Relaxed crystal structures

Cr4SiB4 (Immm), relaxed in PBEsol:
{"group": "Immm", "cell": {"a": 2.908, "b": 18.121, "c": 2.887}, "sites": [["Si", "2a", 0, 0, 0], ["Cr", "4g", 0, 0.4203, 0], ["Cr", "4h", 0, 0.2058, 0.5], ["B", "4g", 0, 0.1166, 0], ["B", "4h", 0, 0.3299, 0.5]]}
